Relaxed structures: I4/mcm Ta2Si(101) on P4/nmm BiOI(001)

4 cells of Ta2Si(101) on 6 of BiOI(001), with [10-1] along [100]; the film is strained by +0.4% and −2.6% in the plane and +1.0% along its normal. The learned potential PET-MAD placed the film on the substrate, for up to three pairs of terminations. DFT then relaxed up to 6 Å on each side of the interface, with the rest of the substrate held and the rest of the film rigid, and the same atoms of each slab alone.

The interface (24 Bi, 24 I, 24 O, 24 Si and 48 Ta atoms), relaxed in r2SCAN+rVV10:
144
Lattice="7.9895 0 0 0 11.9842 0 0 0 43.2" pbc="T T F"
I 1.996 0.003 7.426
I 5.991 0.003 7.426
I 1.996 3.998 7.426
I 5.991 3.998 7.426
I 1.996 7.993 7.426
I 5.991 7.993 7.426
Bi 3.992 1.995 9.284
Bi 7.986 1.995 9.284
Bi 3.992 5.989 9.284
Bi 7.986 5.989 9.284
Bi 3.992 9.984 9.284
Bi 7.986 9.984 9.284
O 0 0 10.502
O 3.995 0 10.502
O 1.997 1.996 10.501
O 5.992 1.996 10.501
O 0 3.994 10.502
O 3.995 3.994 10.502
O 1.997 5.991 10.501
O 5.992 5.991 10.501
O 0 7.989 10.502
O 3.995 7.989 10.502
O 1.997 9.985 10.501
O 5.992 9.985 10.501
Bi 1.997 0 11.721
Bi 5.992 0 11.721
Bi 1.997 3.995 11.721
Bi 5.992 3.995 11.721
Bi 1.997 7.99 11.721
Bi 5.992 7.99 11.721
I 0 1.997 13.564
I 3.995 1.997 13.564
I 0 5.992 13.564
I 3.995 5.992 13.564
I 0 9.987 13.564
I 3.995 9.987 13.564
I 1.997 0 16.666
I 5.992 0 16.666
I 1.997 3.995 16.666
I 5.992 3.995 16.666
I 1.997 7.99 16.666
I 5.992 7.99 16.666
Bi 0 1.997 18.509
Bi 3.995 1.997 18.509
Bi 0 5.992 18.509
Bi 3.995 5.992 18.509
Bi 0 9.987 18.509
Bi 3.995 9.987 18.509
O 1.993 1.977 19.742
O 4.009 3.994 19.735
O 7.974 4.013 19.738
O 5.997 9.973 19.742
O 5.986 1.995 19.757
O 1.997 6.037 19.752
O 5.997 6.015 19.75
O 0.006 7.996 19.782
O 3.989 7.997 19.793
O 1.996 9.964 19.756
O 0.002 11.961 19.759
O 3.989 11.981 19.753
Bi 1.999 0.02 20.922
Bi 5.979 4.003 20.903
Bi 1.996 7.985 20.912
Bi 5.977 11.958 20.938
Bi 2.011 3.997 20.987
Bi 6.015 7.991 20.953
I 0.007 2.011 22.743
I 4.011 5.944 22.814
I 4.047 10.021 22.839
I 3.905 2.022 22.943
I 0.096 5.981 23.14
I 7.864 9.983 23.144
Ta 4.347 5.021 25.54
Ta 0.339 8.005 25.491
Si 5.899 0.988 25.641
Ta 0.41 1.928 25.553
Si 1.879 4.014 25.619
Ta 4.406 10.897 25.572
Si 5.85 7.071 25.67
Si 1.933 10 25.732
Ta 3.466 1.959 25.978
Ta 7.443 4.99 26.009
Ta 7.442 10.907 26.048
Ta 3.413 7.907 26.135
Ta 1.901 0.07 27.31
Ta 5.898 3.037 27.277
Ta 1.882 6.012 27.324
Ta 5.88 9.056 27.344
Si 7.426 0.95 27.687
Si 3.444 3.941 27.67
Si 7.433 6.959 27.665
Si 3.425 9.954 27.72
Ta 5.029 0.023 28.034
Ta 1.033 3.018 28.009
Ta 5.04 6.009 28.021
Ta 1.03 8.99 28.04
Ta 3.473 1.941 29.336
Ta 7.471 4.93 29.332
Ta 3.48 7.926 29.34
Ta 7.478 10.929 29.334
Si 1.067 0.993 29.644
Si 5.067 3.98 29.633
Si 1.07 6.969 29.647
Si 5.063 9.978 29.66
Ta 6.66 1.964 29.982
Ta 2.67 4.952 29.986
Ta 6.667 7.948 29.982
Ta 2.664 10.952 29.994
Ta 5.07 0.059 31.275
Ta 1.075 3.055 31.275
Ta 5.07 6.051 31.275
Ta 1.075 9.047 31.275
Si 2.643 0.995 31.634
Si 6.638 3.991 31.634
Si 2.643 6.987 31.634
Si 6.638 9.983 31.634
Ta 0.214 0.059 31.973
Ta 4.208 3.055 31.973
Ta 0.214 6.051 31.973
Ta 4.208 9.048 31.973
Ta 6.639 1.95 33.26
Ta 2.644 4.946 33.26
Ta 6.639 7.942 33.26
Ta 2.644 10.938 33.26
Si 4.246 1.016 33.556
Si 0.251 4.012 33.556
Si 4.246 7.008 33.556
Si 0.251 10.004 33.556
Ta 1.788 1.944 33.923
Ta 5.783 4.94 33.923
Ta 1.788 7.936 33.923
Ta 5.783 10.932 33.923
Ta 0.185 0.063 35.108
Ta 4.18 3.059 35.108
Ta 0.185 6.056 35.108
Ta 4.18 9.052 35.108
Si 5.715 0.934 35.744
Ta 7.223 2.99 35.655
Si 1.72 3.93 35.744
Ta 3.228 5.986 35.655
Si 5.715 6.926 35.744
Ta 7.223 8.982 35.655
Si 1.72 9.923 35.744
Ta 3.228 11.978 35.655

The strained slab of I4/mcm Ta2Si(101) alone (24 Si and 48 Ta atoms), relaxed in r2SCAN+rVV10:
72
Lattice="7.9895 0 0 0 11.9842 0 0 0 24" pbc="T T F"
Si 5.865 1.028 6.872
Si 1.87 4.024 6.872
Si 5.865 7.021 6.872
Si 1.87 10.016 6.872
Ta 0.377 1.95 6.956
Ta 4.371 4.948 6.956
Ta 0.378 7.942 6.956
Ta 4.371 10.94 6.956
Ta 3.428 1.932 7.47
Ta 7.422 4.928 7.469
Ta 3.428 7.924 7.47
Ta 7.422 10.921 7.469
Ta 1.869 0.027 8.673
Ta 5.864 3.023 8.673
Ta 1.869 6.019 8.673
Ta 5.864 9.015 8.673
Si 7.408 0.948 9.06
Si 3.413 3.944 9.06
Si 7.408 6.94 9.06
Si 3.413 9.936 9.059
Ta 4.999 0.029 9.341
Ta 1.004 3.025 9.341
Ta 4.999 6.021 9.341
Ta 1.004 9.017 9.341
Ta 3.438 1.928 10.696
Ta 7.433 4.924 10.696
Ta 3.438 7.92 10.696
Ta 7.433 10.916 10.696
Si 1.021 0.994 10.99
Si 5.016 3.99 10.99
Si 1.021 6.986 10.99
Si 5.016 9.983 10.99
Ta 6.604 1.957 11.341
Ta 2.609 4.953 11.341
Ta 6.604 7.949 11.341
Ta 2.609 10.945 11.341
Ta 5.018 0.054 12.627
Ta 1.023 3.05 12.627
Ta 5.018 6.046 12.627
Ta 1.023 9.042 12.627
Si 2.591 0.99 12.986
Si 6.586 3.986 12.986
Si 2.591 6.982 12.986
Si 6.586 9.978 12.986
Ta 0.162 0.054 13.325
Ta 4.156 3.05 13.325
Ta 0.162 6.046 13.325
Ta 4.156 9.042 13.325
Ta 6.587 1.944 14.612
Ta 2.592 4.94 14.612
Ta 6.587 7.936 14.612
Ta 2.592 10.933 14.612
Si 4.194 1.011 14.908
Si 0.199 4.007 14.908
Si 4.194 7.003 14.908
Si 0.199 9.999 14.908
Ta 1.736 1.939 15.274
Ta 5.731 4.935 15.274
Ta 1.736 7.931 15.274
Ta 5.731 10.927 15.274
Ta 0.133 0.058 16.46
Ta 4.128 3.054 16.46
Ta 0.133 6.05 16.46
Ta 4.128 9.046 16.46
Ta 7.171 2.985 17.007
Ta 3.176 5.981 17.007
Ta 7.171 8.977 17.007
Ta 3.176 11.973 17.007
Si 5.662 0.929 17.096
Si 1.668 3.925 17.096
Si 5.662 6.921 17.096
Si 1.668 9.918 17.096
